Relaxed point defects in Bi2O2Te (I4/mmm)

Each is one defect in a periodic cell, named by the atoms that it adds and removes. Nearby atoms may have rearranged, and its site needn't be the most stable one. Unless it was free, the lattice is the bulk crystal's, which may come from another functional.

One Bi vacancy (Bi23O24Te12, net moment 1.3 μB), relaxed in r2SCAN:
59
Lattice="-7.9773 7.9773 0 -1.9943 -9.9716 6.3951 1.9943 9.9716 6.3951" pbc="T T T"
Te 0 0 0.057
Bi -1.909 -1.909 2.072
Bi -1.924 1.924 2.071
Bi -6.053 6.053 2.071
Bi -6.068 9.886 2.072
O -2.136 0.005 3.136
O -0.005 2.136 3.136
O -7.973 5.842 3.136
O -5.842 7.973 3.136
O -2.002 -3.996 3.245
O -3.996 -2.002 3.245
O -5.972 0.016 3.229
O -7.961 2.006 3.229
O -3.993 2.018 3.249
O -5.96 3.984 3.249
O -2.018 3.993 3.249
O -3.984 5.96 3.249
O -0.016 5.972 3.229
O -2.006 7.961 3.229
O -3.981 9.979 3.245
O -5.975 11.973 3.245
Bi -3.979 -3.979 4.443
Bi -7.969 0.009 4.4
Bi -3.909 0 4.423
Bi 0 3.909 4.423
Bi -3.989 3.989 4.421
Bi -7.977 4.068 4.423
Bi -4.068 7.977 4.423
Bi -0.009 7.969 4.4
Bi -3.998 11.956 4.443
Te -2.006 -5.946 6.376
Te -5.946 -2.006 6.376
Te -1.989 -1.989 6.429
Te -5.988 9.966 6.429
Te -2.031 9.983 6.376
Te -5.972 13.923 6.376
Te -5.972 2.005 6.476
Te -2 2 6.472
Te -5.977 5.977 6.472
Te -2.005 5.972 6.476
Bi 0 0 8.345
Bi -4.001 -4.001 8.434
Bi -4.021 -0.002 8.423
Bi -7.979 3.957 8.423
Bi -3.989 3.989 8.366
Bi 0.002 4.021 8.423
Bi -3.957 7.979 8.423
Bi -3.976 11.978 8.434
O -1.995 -0.011 9.611
O -3.983 1.989 9.62
O 0.011 1.995 9.611
O -5.989 3.995 9.62
O -1.989 3.983 9.62
O -7.988 5.982 9.611
O -3.995 5.989 9.62
O -5.982 7.988 9.611
Bi -2.005 2.005 10.808
Bi -5.972 5.972 10.808
Te -3.989 3.989 12.775

N in place of one O atom (Bi24NO23Te12, charge -1), loosely relaxed in r2SCAN:
60
Lattice="7.9773 -7.9773 0 9.9716 1.9943 -6.3951 9.9716 1.9943 6.3951" pbc="T T T"
Te 17.943 -5.979 -6.394
Bi 16.037 -3.974 -4.427
Bi 11.949 0.019 -4.423
O 15.934 -6 -3.228
O 9.981 -3.981 -3.175
O 13.961 -3.985 -3.166
N 17.944 -3.993 -3.179
O 21.939 -4.001 -3.169
O 11.974 -1.984 -3.228
O 15.933 -1.971 -3.226
O 5.98 -0.007 -3.175
O 9.981 -0.004 -3.184
O 13.958 0.002 -3.18
O 17.944 -0.004 -3.184
O 11.979 1.983 -3.227
Bi 9.983 -5.995 -1.984
Bi 13.958 -5.984 -1.976
Bi 17.941 -5.897 -1.979
Bi 17.957 -2.09 -1.977
Bi 5.968 -1.992 -1.951
Bi 9.982 -1.986 -1.982
Bi 13.966 -2.011 -1.981
Bi 21.942 -2.008 -1.98
Bi 13.949 1.998 -1.978
Bi 17.949 1.968 -1.979
Te 3.996 -0.016 -0.076
Te 7.99 -4.002 -0.009
Te 11.985 -3.972 -0.037
Te 15.976 -3.992 -0.045
Te 19.924 -3.98 -0.043
Te 23.91 -4.003 -0.031
Te 7.96 -0.031 0.017
Te 19.956 0.016 0.022
Te 11.977 -0.026 0.054
Te 15.955 -0.006 0.056
Bi 13.94 -1.958 1.945
Bi 9.876 -5.963 1.978
Bi 13.941 -5.975 1.97
Bi 5.997 -1.985 1.97
Bi 9.962 -1.98 1.968
Bi 17.941 -1.968 1.978
Bi 21.955 -1.982 1.971
Bi 9.976 1.987 1.975
Bi 13.974 1.988 1.951
Bi 17.956 2 1.965
O 15.945 -5.998 3.218
O 9.993 -3.965 3.168
O 13.961 -3.996 3.16
O 17.949 -3.987 3.165
O 21.938 -3.976 3.166
O 11.972 -1.993 3.217
O 15.965 -2.001 3.223
O 5.973 -0.005 3.171
O 9.961 0 3.177
O 13.962 0.004 3.173
O 17.962 0.005 3.177
O 11.959 1.995 3.223
Bi 15.943 -3.991 4.411
Bi 11.986 -0.024 4.443
Te 13.961 -1.988 6.307

N in place of one O atom (Bi24NO23Te12, charge +1), loosely relaxed in r2SCAN:
60
Lattice="7.9773 -7.9773 0 9.9716 1.9943 -6.3951 9.9716 1.9943 6.3951" pbc="T T T"
Bi 15.837 -3.708 -4.649
Bi 11.896 -0.031 -4.384
N 17.813 -3.93 -3.378
O 16.997 -5.121 -3.161
O 13.936 -3.971 -3.214
O 21.961 -4.022 -3.169
O 19.881 -2.065 -3.237
O 11.95 -1.996 -3.231
O 15.868 -1.916 -3.233
O 5.97 0.004 -3.179
O 13.954 0.04 -3.178
O 17.932 0.002 -3.186
O 11.962 1.988 -3.169
O 10.016 -0.027 -3.077
Bi 9.922 -6.031 -1.961
Bi 17.886 -2.175 -1.954
Bi 9.925 -2.071 -1.964
Bi 13.89 -2.077 -1.994
Bi 21.901 -2.083 -2.007
Bi 5.945 -2 -1.962
Bi 13.962 1.983 -1.985
Bi 17.958 1.951 -1.993
Bi 13.746 -6.003 -1.879
Bi 10.19 1.681 -1.654
Te 12.022 -4.012 -0.106
Te 4.076 0.036 -0.134
Te 8.003 0.028 -0.07
Te 7.984 -3.949 -0.034
Te 19.917 -3.926 -0.004
Te 23.936 -3.942 0.012
Te 15.94 -3.888 0.052
Te 12.09 -0.091 0.054
Te 19.923 0.089 0.118
Te 15.998 0.106 0.161
Bi 9.828 -6.084 1.947
Bi 17.891 1.798 1.855
Bi 13.935 -5.987 1.993
Bi 9.92 -2.052 2.026
Bi 5.949 -1.971 2.004
Bi 13.982 -2.037 2.003
Bi 17.917 -2.04 1.954
Bi 21.904 -2.019 1.963
Bi 9.958 1.989 2.001
Bi 13.988 1.963 1.968
O 15.954 -6.005 3.219
O 13.934 -4.022 3.184
O 17.921 -4.014 3.161
O 21.902 -3.989 3.175
O 11.915 -2.047 3.233
O 15.938 -2.02 3.241
O 19.918 -2.02 3.221
O 5.989 0.001 3.18
O 9.953 -0.025 3.159
O 13.946 -0.007 3.171
O 17.952 -0.01 3.159
O 11.937 1.972 3.212
Bi 15.947 -4.036 4.419
Bi 11.938 -0.009 4.396
Te 18.002 -5.967 6.325
Te 13.909 -1.922 6.371

N in place of one O atom (Bi24NO23Te12, atomic moments summing to 0.6 μB), loosely relaxed in r2SCAN:
60
Lattice="7.9773 -7.9773 0 9.9716 1.9943 -6.3951 9.9716 1.9943 6.3951" pbc="T T T"
Bi 15.862 -3.696 -4.65
Bi 11.901 -0.007 -4.399
N 17.854 -3.885 -3.385
O 17.035 -5.074 -3.165
O 9.957 -4.01 -3.176
O 13.948 -3.952 -3.223
O 21.966 -4.025 -3.176
O 19.893 -2.057 -3.226
O 11.949 -1.993 -3.228
O 15.863 -1.913 -3.22
O 13.95 0.039 -3.178
O 17.93 0.005 -3.185
O 10.004 -0.011 -3.092
O 11.954 1.988 -3.148
Bi 9.975 -6.025 -1.964
Bi 13.928 -6.008 -2.01
Bi 9.924 -2.061 -1.968
Bi 21.887 -2.065 -1.988
Bi 5.914 -2.018 -1.95
Bi 13.902 -2.046 -1.977
Bi 17.962 1.929 -1.97
Bi 13.971 1.993 -1.977
Bi 17.9 -2.139 -1.936
Bi 10.172 1.699 -1.644
Te 4.04 -0.004 -0.116
Te 7.97 0.014 -0.064
Te 8.013 -3.961 -0.035
Te 11.996 -4.009 -0.034
Te 23.924 -3.964 0.044
Te 15.944 -3.924 0.005
Te 19.909 -3.942 -0.016
Te 12.04 -0.09 0.034
Te 15.969 0.08 0.147
Te 19.929 0.063 0.069
Bi 9.857 -6.078 1.938
Bi 17.872 1.942 1.946
Bi 13.914 -5.991 1.952
Bi 9.939 -2.077 1.993
Bi 13.956 -2.056 1.983
Bi 5.951 -1.957 2.004
Bi 17.914 -1.992 1.969
Bi 21.923 -2.015 1.959
Bi 13.962 1.94 1.962
Bi 9.948 1.987 2.019
O 15.954 -6.007 3.212
O 13.943 -4.035 3.181
O 17.929 -4.01 3.168
O 21.939 -3.997 3.167
O 11.91 -2.056 3.227
O 15.936 -2.028 3.228
O 13.905 -0.052 3.176
O 5.982 0 3.187
O 9.95 -0.025 3.167
O 17.946 0.012 3.179
O 15.866 1.911 3.218
O 11.935 1.969 3.218
Bi 15.947 -4.045 4.4
Bi 11.921 -0.027 4.415
Te 17.976 -5.97 6.355
Te 13.902 -1.963 6.368

Mg in place of one Bi atom (Bi23MgO24Te12, charge -1), loosely relaxed in r2SCAN:
60
Lattice="7.9773 -7.9773 0 9.9716 1.9943 -6.3951 9.9716 1.9943 6.3951" pbc="T T T"
Te 9.969 1.993 -6.368
Bi 15.96 -3.982 -4.417
Bi 11.951 0.014 -4.413
O 11.969 -5.974 -3.2
O 15.989 -5.968 -3.211
O 13.96 -3.999 -3.17
O 17.954 -4.021 -3.186
O 21.927 -4.005 -3.16
O 7.99 -1.975 -3.208
O 11.958 -1.981 -3.209
O 15.951 -2.012 -3.207
O 5.994 0.012 -3.16
O 9.969 0.042 -3.169
O 13.949 -0.008 -3.167
O 17.946 -0.024 -3.157
O 11.931 1.991 -3.222
O 15.945 1.988 -3.204
O 9.97 -3.975 -3.148
Mg 17.948 -5.976 -2.605
Bi 9.968 -5.985 -1.974
Bi 14.024 -5.985 -1.965
Bi 17.951 -2.076 -1.968
Bi 5.974 -2.009 -1.951
Bi 13.963 -2.004 -1.972
Bi 21.943 -2.002 -1.954
Bi 9.967 -1.922 -1.965
Bi 13.897 1.975 -1.968
Bi 17.947 1.978 -1.974
Te 7.964 -3.97 0.013
Te 11.965 -3.991 0.027
Te 15.963 -3.993 0.033
Te 19.932 -3.997 0.026
Te 23.926 -3.991 -0.029
Te 4.003 -0.021 -0.004
Te 7.996 0 0.038
Te 11.964 -0.003 0.038
Te 15.95 -0.004 0.029
Te 19.946 -0.002 -0.005
Bi 17.945 -5.975 1.906
Bi 13.953 -1.981 1.925
Bi 9.97 -5.983 1.989
Bi 13.957 -5.978 1.975
Bi 6.011 -1.96 1.973
Bi 9.968 -1.992 1.977
Bi 17.943 -1.973 1.983
Bi 21.901 -2.001 1.986
Bi 13.959 2.005 1.983
Bi 17.953 2.018 1.992
O 15.952 -5.992 3.218
O 9.959 -4.001 3.184
O 13.953 -3.994 3.179
O 17.954 -3.985 3.165
O 11.955 -2.005 3.234
O 15.962 -1.991 3.23
O 9.966 0.003 3.165
O 13.961 0.006 3.185
O 11.969 1.995 3.223
Bi 15.953 -4 4.415
Bi 11.96 -0.015 4.419
Te 13.962 -1.996 6.348

Mg in place of one Bi atom (Bi23MgO24Te12, charge +1), loosely relaxed in r2SCAN:
60
Lattice="7.9773 -7.9773 0 9.9716 1.9943 -6.3951 9.9716 1.9943 6.3951" pbc="T T T"
Te 13.959 -2.02 -6.24
Bi 15.961 -3.783 -4.509
Bi 12.167 0.05 -4.488
O 13.999 -4.051 -3.165
O 9.937 -4.017 -3.163
O 21.923 -3.975 -3.161
O 17.996 -3.943 -3.213
O 11.945 -1.975 -3.225
O 15.981 -1.993 -3.209
O 13.97 0.022 -3.157
O 11.995 2.023 -3.25
O 15.953 2.02 -3.181
O 17.977 -0.006 -3.135
O 8.402 1.617 -2.971
O 9.481 0.476 -2.931
Mg 18.203 -5.719 -2.328
Bi 9.901 -6.059 -1.999
Bi 17.976 -2.052 -1.973
Bi 5.975 -2.019 -2.008
Bi 13.959 -2.019 -1.983
Bi 21.947 -2.01 -2.001
Bi 13.907 2.005 -1.962
Bi 17.966 2.01 -1.956
Bi 13.868 -6.007 -1.929
Bi 10.006 -2.15 -1.892
Te 11.937 -3.992 -0.179
Te 19.87 -4.067 -0.068
Te 7.961 -3.97 -0.005
Te 15.896 -4.021 0.003
Te 23.933 -3.969 0.037
Te 3.984 -0.039 0.008
Te 11.922 -0.031 -0.042
Te 15.944 -0.006 0.038
Te 19.967 0.015 0.071
Te 7.927 -0.028 0.156
Bi 17.934 -5.984 1.821
Bi 17.828 1.854 1.871
Bi 9.981 -5.953 1.983
Bi 14.006 -6.002 1.992
Bi 13.959 -1.98 1.968
Bi 17.922 -1.995 1.953
Bi 21.935 -1.987 1.974
Bi 6.087 -1.88 1.959
Bi 9.956 -1.942 2
Bi 13.951 1.992 1.961
O 17.924 -4.004 3.13
O 15.936 -5.987 3.212
O 9.991 -3.98 3.176
O 13.943 -3.984 3.178
O 21.921 -4.028 3.19
O 11.963 -1.998 3.236
O 15.943 -2.002 3.222
O 9.97 0.004 3.167
O 13.966 -0.005 3.17
O 17.922 -0.018 3.161
O 11.955 1.965 3.177
O 15.943 1.978 3.211
Bi 15.979 -4.048 4.382
Bi 11.911 0.031 4.382
Te 17.954 -5.978 6.299

P in place of one O atom (Bi24O23PTe12, charge -1), loosely relaxed in r2SCAN:
60
Lattice="7.9773 -7.9773 0 9.9716 1.9943 -6.3951 9.9716 1.9943 6.3951" pbc="T T T"
Bi 15.818 -3.946 -4.562
Bi 11.976 0.038 -4.425
O 15.855 -1.905 -3.269
O 15.878 -6.097 -3.223
O 9.975 -3.999 -3.181
O 13.949 -4.002 -3.178
O 21.961 -3.99 -3.153
O 11.978 -2.004 -3.245
O 9.987 -0.06 -3.222
O 13.953 0.007 -3.182
O 12.042 1.921 -3.242
P 17.93 -3.987 -3.081
Bi 9.99 -6.025 -1.967
Bi 13.984 -6.014 -1.994
Bi 5.959 -1.99 -1.959
Bi 9.988 -2.048 -2.003
Bi 13.984 -2.001 -2.014
Bi 21.936 -1.971 -1.992
Bi 13.927 1.993 -2
Bi 17.962 2.041 -1.987
Bi 17.966 -1.762 -1.78
Bi 9.937 1.755 -1.818
Te 3.996 -0.032 -0.098
Te 7.999 -4.008 -0.006
Te 15.942 -4.022 0.016
Te 19.944 -3.987 0.01
Te 23.907 -4.035 0
Te 12.004 -3.937 -0.026
Te 7.914 -0.046 0.021
Te 20.006 0.017 0.003
Te 12.012 -0.021 0.082
Te 15.911 0 0.064
Bi 10.089 -5.936 1.873
Bi 13.944 -1.962 1.933
Bi 13.96 2 1.945
Bi 13.974 -5.955 1.961
Bi 17.97 -5.971 1.979
Bi 5.98 -1.976 1.981
Bi 9.994 -1.982 1.961
Bi 17.92 -1.985 1.996
Bi 21.918 -2.014 1.955
Bi 17.922 2.001 1.959
O 10.08 -3.895 3.149
O 15.948 -5.981 3.211
O 13.964 -3.993 3.153
O 17.948 -3.989 3.176
O 21.937 -3.983 3.161
O 7.975 -1.957 3.201
O 11.997 -1.966 3.206
O 15.969 -2.008 3.222
O 5.975 0.011 3.171
O 9.964 0.015 3.176
O 13.964 0.006 3.165
O 17.957 -0.012 3.178
O 11.96 2.002 3.214
O 15.928 1.957 3.206
Bi 15.936 -3.965 4.416
Bi 11.994 -0.011 4.438
Te 13.949 -1.975 6.286
Te 9.952 1.975 6.364

P in place of one O atom (Bi24O23PTe12, charge +1), loosely relaxed in r2SCAN:
60
Lattice="7.9773 -7.9773 0 9.9716 1.9943 -6.3951 9.9716 1.9943 6.3951" pbc="T T T"
Bi 15.692 -3.551 -4.876
Bi 12.002 -0.014 -4.408
O 13.952 -3.936 -3.276
O 15.861 -1.855 -3.327
O 11.982 -5.95 -3.207
P 17.405 -4.471 -3.163
O 9.965 -3.993 -3.176
O 21.956 -4.016 -3.185
O 19.83 -2.096 -3.203
O 8.005 -1.972 -3.214
O 11.979 -2.009 -3.221
O 13.986 0.027 -3.18
O 17.924 0.013 -3.163
O 6.069 0.092 -3.181
O 12.082 1.905 -3.162
O 16.295 -5.74 -3.09
O 10.062 -0.069 -3.108
Bi 10.007 -6.015 -1.965
Bi 13.988 -5.874 -1.983
Bi 10.005 -2.081 -1.971
Bi 21.843 -2.068 -2.013
Bi 5.982 -1.957 -1.99
Bi 13.958 -2.018 -2.029
Bi 14.019 1.982 -1.978
Bi 17.97 1.962 -1.97
Bi 17.839 -2.077 -1.865
Bi 10.256 1.572 -1.551
Te 11.998 -3.996 -0.057
Te 7.971 -3.977 0.021
Te 19.902 -3.949 -0.019
Te 23.96 -3.929 0.026
Te 7.963 0.031 -0.017
Te 19.897 0.024 0.027
Te 4.059 0.089 -0.04
Te 15.886 -3.897 0.086
Te 12.158 -0.081 0.061
Te 16.036 0.112 0.122
Bi 9.888 -6.194 1.928
Bi 21.903 -2.017 1.942
Bi 13.919 -5.956 1.961
Bi 17.927 -5.943 2.017
Bi 9.916 -2.081 2.032
Bi 13.988 -2.035 2.006
Bi 17.931 -1.971 1.969
Bi 6.008 -1.899 1.957
Bi 14.037 2.016 1.979
Bi 18.032 1.96 1.96
O 9.95 -0.007 3.137
O 15.969 -5.968 3.224
O 13.942 -3.993 3.194
O 17.927 -3.982 3.174
O 11.895 -2.04 3.22
O 15.955 -1.979 3.25
O 6.004 0.026 3.188
O 14.004 0.058 3.172
O 11.973 2.023 3.178
Bi 15.952 -4.022 4.382
Bi 11.92 0.03 4.372
Te 13.791 -1.838 6.297
Te 10.058 1.952 6.318

P in place of one O atom (Bi24O23PTe12, atomic moments summing to 0.7 μB), loosely relaxed in r2SCAN:
60
Lattice="7.9773 -7.9773 0 9.9716 1.9943 -6.3951 9.9716 1.9943 6.3951" pbc="T T T"
Bi 15.67 -3.592 -4.845
Bi 12.007 0.019 -4.409
O 13.932 -3.927 -3.257
O 15.861 -1.862 -3.332
O 11.975 -5.946 -3.222
O 16.086 -5.869 -3.205
O 9.969 -3.993 -3.167
O 21.947 -4.015 -3.168
O 8.014 -1.978 -3.21
O 11.971 -1.999 -3.226
O 19.911 -2.018 -3.218
O 13.985 0.027 -3.184
O 17.935 0.005 -3.181
O 6.048 0.065 -3.171
P 17.36 -4.525 -3.128
O 10.048 -0.061 -3.135
O 12.07 1.898 -3.137
Bi 10.041 -6.018 -1.951
Bi 14.045 -5.888 -2.012
Bi 9.99 -2.054 -1.985
Bi 13.967 -1.981 -2.007
Bi 21.882 -2.022 -1.994
Bi 5.972 -1.931 -1.966
Bi 14.029 2.007 -1.984
Bi 17.983 1.956 -1.97
Bi 17.884 -2.076 -1.929
Bi 10.302 1.619 -1.554
Te 19.892 -3.997 -0.071
Te 4.02 0.04 -0.073
Te 11.976 -4.008 -0.017
Te 23.943 -3.963 0.035
Te 7.965 0.018 -0.012
Te 19.924 -0.031 -0.03
Te 7.976 -4.009 0.052
Te 15.87 -3.92 0.105
Te 12.179 -0.145 0.112
Te 16.004 0.057 0.105
Bi 13.904 -5.933 1.949
Bi 9.817 -6.089 1.983
Bi 17.931 -5.94 2.035
Bi 9.972 -2.038 2.005
Bi 13.989 -2.001 1.98
Bi 21.901 -1.992 1.969
Bi 6.025 -1.9 1.958
Bi 17.911 -1.933 1.98
Bi 14.032 2.01 1.965
Bi 18.031 2.054 1.994
O 15.97 -5.976 3.228
O 13.96 -4 3.184
O 17.932 -3.983 3.177
O 11.941 -2.017 3.221
O 6.008 0.022 3.175
O 9.961 0.002 3.153
O 14.01 0.055 3.177
O 11.972 2.019 3.194
O 15.98 -1.981 3.258
Bi 15.961 -4.009 4.368
Bi 11.951 0.032 4.408
Te 13.816 -1.852 6.265
Te 10.025 1.922 6.324

As in place of one Te atom (AsBi24O24Te11, charge -1), loosely relaxed in r2SCAN:
60
Lattice="7.9773 -7.9773 0 9.9716 1.9943 -6.3951 9.9716 1.9943 6.3951" pbc="T T T"
Bi 11.81 0.214 -4.618
Bi 15.973 -3.945 -4.464
O 15.963 -5.976 -3.258
O 11.969 2 -3.259
O 13.98 -4.006 -3.207
O 17.949 -4 -3.189
O 11.961 -2.074 -3.203
O 15.965 -2.013 -3.247
O 9.979 -0.001 -3.206
O 17.956 -0.028 -3.173
O 5.912 0.012 -3.143
O 14.068 -0.002 -3.135
Bi 13.978 -5.975 -2.012
Bi 9.986 -5.919 -1.992
Bi 17.951 -5.949 -1.958
Bi 9.989 -1.972 -2.03
Bi 17.929 -1.986 -1.978
Bi 21.924 -1.983 -2.002
Bi 6.019 -1.94 -2.024
Bi 13.92 -1.945 -2.017
Bi 13.967 1.971 -2.007
Bi 18.005 2.069 -1.927
Te 7.996 -4.107 -0.005
Te 11.96 -4.061 0.007
Te 15.97 -4.066 -0.017
Te 19.924 -4.065 -0.033
Te 23.979 -4.059 -0.009
Te 3.967 -0.075 0.015
Te 11.967 -0.066 -0.028
Te 15.949 -0.069 -0.012
Te 19.945 -0.1 -0.02
Te 7.977 -0.049 -0.028
As 19.952 3.721 0.097
Bi 18.075 2.163 1.811
Bi 9.95 -5.939 1.939
Bi 13.96 -5.955 1.978
Bi 17.936 -5.899 1.966
Bi 5.99 -1.951 2.006
Bi 9.968 -1.965 1.993
Bi 13.909 -1.927 1.974
Bi 17.928 -1.942 1.963
Bi 21.966 -1.939 1.968
Bi 13.976 2.002 1.992
O 5.971 0.015 3.147
O 13.99 -0.001 3.144
O 11.977 -5.986 3.201
O 15.973 -5.982 3.241
O 9.96 -3.992 3.165
O 13.964 -3.996 3.166
O 17.957 -3.991 3.178
O 21.937 -3.976 3.16
O 11.945 -2.026 3.211
O 15.942 -2.011 3.207
O 19.95 -2.014 3.191
O 17.959 -0.064 3.179
O 9.97 0.005 3.179
O 11.957 2 3.249
Bi 15.917 -3.918 4.426
Bi 11.881 0.107 4.485
Te 13.963 -2.083 6.347

As in place of one Te atom (AsBi24O24Te11, charge +1), relaxed in r2SCAN:
60
Lattice="7.9773 -7.9773 0 9.9716 1.9943 -6.3951 9.9716 1.9943 6.3951" pbc="T T T"
Bi 15.905 -3.919 -4.411
Bi 11.985 0.077 -4.391
O 15.964 -5.979 -3.203
O 11.989 -5.936 -3.233
O 9.979 -3.969 -3.188
O 17.947 -3.99 -3.182
O 7.961 -2.027 -3.172
O 11.975 -2.003 -3.16
O 15.937 -1.994 -3.232
O 11.97 2.013 -3.209
O 13.978 -3.984 -3.141
O 5.909 0.022 -3.117
O 9.973 -0.005 -3.13
O 14.03 0.011 -3.102
Bi 17.938 -5.97 -1.971
Bi 10.008 -5.912 -2.016
Bi 5.975 -1.972 -1.998
Bi 9.969 -1.964 -1.976
Bi 17.913 -2.007 -2.022
Bi 21.975 -1.976 -2.035
Bi 13.986 1.996 -1.984
Bi 17.917 2.035 -2.02
Bi 13.967 -5.97 -1.947
Bi 13.953 -1.965 -1.937
Te 7.982 -4.286 -0.037
Te 11.94 -4.029 -0.003
Te 15.98 -4.008 -0.025
Te 24.033 -4.004 -0.001
Te 19.966 -3.776 0
Te 7.938 -0.072 -0.032
Te 3.87 -0.033 0.002
Te 15.978 0.009 -0.032
Te 11.981 0.055 -0.007
Te 19.952 0.188 -0.013
As 19.939 2.938 -0.015
Bi 13.958 -5.951 1.921
Bi 13.942 -1.95 1.912
Bi 17.941 -5.954 1.953
Bi 10.011 -5.903 1.993
Bi 17.918 -1.994 1.994
Bi 21.984 -1.957 2.011
Bi 5.965 -1.949 1.973
Bi 9.97 -1.947 1.953
Bi 13.983 2.019 1.958
Bi 17.923 2.055 1.989
O 13.963 -3.979 3.113
O 7.962 -2.017 3.147
O 11.972 -2.004 3.136
O 5.906 0.035 3.088
O 9.976 0.003 3.102
O 14.023 0.021 3.078
O 15.962 -5.985 3.172
O 11.982 -5.944 3.203
O 9.976 -3.963 3.156
O 17.951 -3.987 3.159
O 15.93 -2.008 3.205
O 11.974 2.013 3.185
Bi 15.897 -3.934 4.386
Bi 11.993 0.058 4.363
Te 13.994 -2.056 6.38

As in place of one Te atom (AsBi24O24Te11, atomic moments summing to 0.6 μB), loosely relaxed in r2SCAN:
60
Lattice="7.9773 -7.9773 0 9.9716 1.9943 -6.3951 9.9716 1.9943 6.3951" pbc="T T T"
Bi 11.903 0.11 -4.509
Bi 15.932 -3.946 -4.438
O 15.963 -5.974 -3.235
O 9.97 -3.997 -3.19
O 13.968 -3.995 -3.181
O 17.948 -3.998 -3.199
O 11.957 -2.013 -3.217
O 15.952 -2.001 -3.239
O 5.951 0.014 -3.166
O 9.973 0.004 -3.183
O 14.007 0.003 -3.162
O 17.954 -0.017 -3.19
O 11.965 2.004 -3.235
Bi 9.986 -5.953 -1.991
Bi 13.973 -5.989 -1.978
Bi 17.943 -5.96 -1.965
Bi 5.994 -1.967 -2.013
Bi 9.971 -1.978 -2
Bi 13.935 -1.964 -1.995
Bi 17.931 -2 -1.991
Bi 21.951 -1.987 -2
Bi 13.977 1.974 -1.996
Bi 17.99 2.06 -1.931
Te 7.985 -4.186 -0.023
Te 11.944 -4.029 -0.005
Te 15.973 -4.025 -0.022
Te 23.99 -4.021 -0.007
Te 19.929 -3.944 -0.011
Te 7.976 -0.058 -0.025
Te 23.952 -0.062 -0.016
Te 3.935 -0.028 -0.003
Te 11.973 -0.011 -0.015
Te 15.975 -0.025 -0.023
Te 19.933 0.049 -0.02
As 19.956 3.536 -0.016
Bi 17.945 -5.944 1.947
Bi 17.995 2.082 1.897
Bi 13.966 -5.967 1.954
Bi 9.986 -5.939 1.967
Bi 9.973 -1.96 1.978
Bi 17.931 -1.981 1.97
Bi 21.956 -1.962 1.974
Bi 5.989 -1.949 1.991
Bi 13.929 -1.946 1.974
Bi 13.975 1.997 1.969
O 5.951 0.022 3.135
O 14.003 0.013 3.138
O 11.972 -5.976 3.197
O 15.965 -5.979 3.206
O 9.969 -3.989 3.159
O 13.963 -3.989 3.153
O 17.95 -3.993 3.172
O 21.946 -3.973 3.165
O 11.954 -2.014 3.199
O 15.949 -2.01 3.213
O 9.971 0.008 3.155
O 17.952 -0.018 3.164
O 11.964 2.002 3.21
Bi 15.927 -3.961 4.416
Bi 11.91 0.088 4.476

Fe in place of one Bi atom (Bi23FeO24Te12, charge -1, atomic moments summing to 3.9 μB), loosely relaxed in r2SCAN:
60
Lattice="7.9773 -7.9773 0 9.9716 1.9943 -6.3951 9.9716 1.9943 6.3951" pbc="T T T"
Bi 15.927 -3.954 -4.413
Bi 11.981 -0.007 -4.41
O 11.981 -5.975 -3.196
O 15.983 -5.968 -3.219
O 13.969 -3.998 -3.161
O 17.96 -4.016 -3.186
O 21.919 -4.006 -3.155
O 7.985 -1.965 -3.205
O 11.953 -1.974 -3.209
O 15.955 -2.021 -3.198
O 19.938 -2.017 -3.202
O 6.003 0.012 -3.153
O 9.966 0.038 -3.18
O 13.938 -0.004 -3.157
O 11.939 1.992 -3.231
O 15.936 1.988 -3.204
O 9.967 -3.968 -3.14
O 17.95 -0.029 -3.146
Fe 17.947 -5.979 -2.694
Bi 9.943 -6.01 -1.967
Bi 14 -5.979 -1.967
Bi 17.949 -2.058 -1.97
Bi 5.949 -2.021 -1.964
Bi 13.957 -2 -1.985
Bi 21.966 -1.987 -1.966
Bi 9.965 -1.942 -1.964
Bi 13.92 1.974 -1.974
Bi 17.972 2.005 -1.97
Te 7.967 -3.974 0.007
Te 11.976 -3.998 0.007
Te 23.925 -3.999 -0.018
Te 4.007 -0.017 -0.007
Te 15.941 -0.01 0.016
Te 19.949 -0.005 0.002
Te 23.93 -0.011 -0.004
Te 15.942 -3.997 0.077
Te 19.967 -3.978 0.09
Te 7.959 -0.019 0.091
Te 11.978 -0.01 0.081
Bi 17.947 -5.971 1.847
Bi 13.955 -1.979 1.933
Bi 9.987 -5.959 1.997
Bi 13.968 -5.966 1.981
Bi 9.98 -1.976 1.984
Bi 17.934 -1.99 1.991
Bi 21.87 -2.024 1.977
Bi 6.047 -1.931 1.961
Bi 13.942 2.01 1.987
Bi 17.927 1.997 1.999
O 15.942 -5.991 3.212
O 13.948 -3.998 3.177
O 17.949 -3.983 3.161
O 11.959 -2.011 3.241
O 15.964 -1.99 3.236
O 9.972 -0.004 3.164
O 13.969 0.009 3.18
O 11.979 1.993 3.217
Bi 15.967 -4.021 4.412
Bi 11.948 0.008 4.416
Te 9.973 1.989 6.319
